Relaxed crystal structures

Ag2ZnSnTe3S (Cm), relaxed in HSE06+D3:
{"group": "Cm", "cell": {"a": 8.321, "b": 8.563, "c": 7.561, "beta": 123.08}, "sites": [["Ag", "4b", 0, 0.2221, 0], ["Zn", "2a", 0.4634, 0, 0.4598], ["Sn", "2a", 0.9965, 0, 0.4742], ["Te", "2a", 0.6024, 0, 0.216], ["Te", "4b", 0.1091, 0.2612, 0.7198], ["S", "2a", 0.1278, 0, 0.2532]]}

AgAlSeS (Cc), relaxed in HSE06+D3:
{"group": "Cc", "cell": {"a": 8.191, "b": 8.21, "c": 6.595, "beta": 127.48}, "sites": [["Ag", "4a", 0, 0.1434, 0], ["Al", "4a", 0.0145, 0.3793, 0.5013], ["Se", "4a", 0.1517, 0.1379, 0.7453], ["S", "4a", 0.1177, 0.4018, 0.2562]]}

Sn2Sb2Te4S (P-3m1), relaxed in HSE06+D3:
{"group": "P-3m1", "cell": {"a": 4.216, "c": 16.879}, "sites": [["Sn", "2d", "1/3", "2/3", 0.0921], ["Sb", "2c", 0, 0, 0.3201], ["Te", "2d", "1/3", "2/3", 0.4187], ["Te", "2d", "1/3", "2/3", 0.7967], ["S", "1a", 0, 0, 0]]}

Sn2Sb2Te4S (P-3m1), relaxed in r2SCANh:
{"group": "P-3m1", "cell": {"a": 4.3, "c": 17.634}, "sites": [["Sn", "2d", "1/3", "2/3", 0.0896], ["Sb", "2c", 0, 0, 0.3117], ["Te", "2d", "1/3", "2/3", 0.4063], ["Te", "2d", "1/3", "2/3", 0.802], ["S", "1a", 0, 0, 0]]}

Zn3BeS4 (R3m), relaxed in HSE06+D3:
{"group": "R3m", "cell": {"a": 3.691, "c": 36.359}, "sites": [["Zn", "3a", 0, 0, 0], ["Zn", "3a", 0, 0, 0.2467], ["Zn", "3a", 0, 0, 0.4933], ["Be", "3a", 0, 0, 0.7465], ["S", "3a", 0, 0, 0.1834], ["S", "3a", 0, 0, 0.4297], ["S", "3a", 0, 0, 0.6898], ["S", "3a", 0, 0, 0.9367]]}

Zn3BeS4 (I-42m), relaxed in HSE06+D3:
{"group": "I-42m", "cell": {"a": 5.221, "c": 10.391}, "sites": [["Be", "2a", 0, 0, 0], ["Zn", "2b", 0, 0, 0.5], ["Zn", "4d", 0, 0.5, 0.25], ["S", "8i", 0.2313, 0.2313, 0.1173]]}

AgAlSeS (I212121), relaxed in HSE06+D3:
{"group": "I2_12_12_1", "cell": {"a": 5.888, "b": 5.702, "c": 10.483}, "sites": [["Ag", "4c", 0, 0.25, 0.1419], ["Al", "4c", 0, 0.25, 0.6287], ["S", "4a", 0.7001, 0, 0.25], ["Se", "4b", 0.25, 0.971, 0]]}
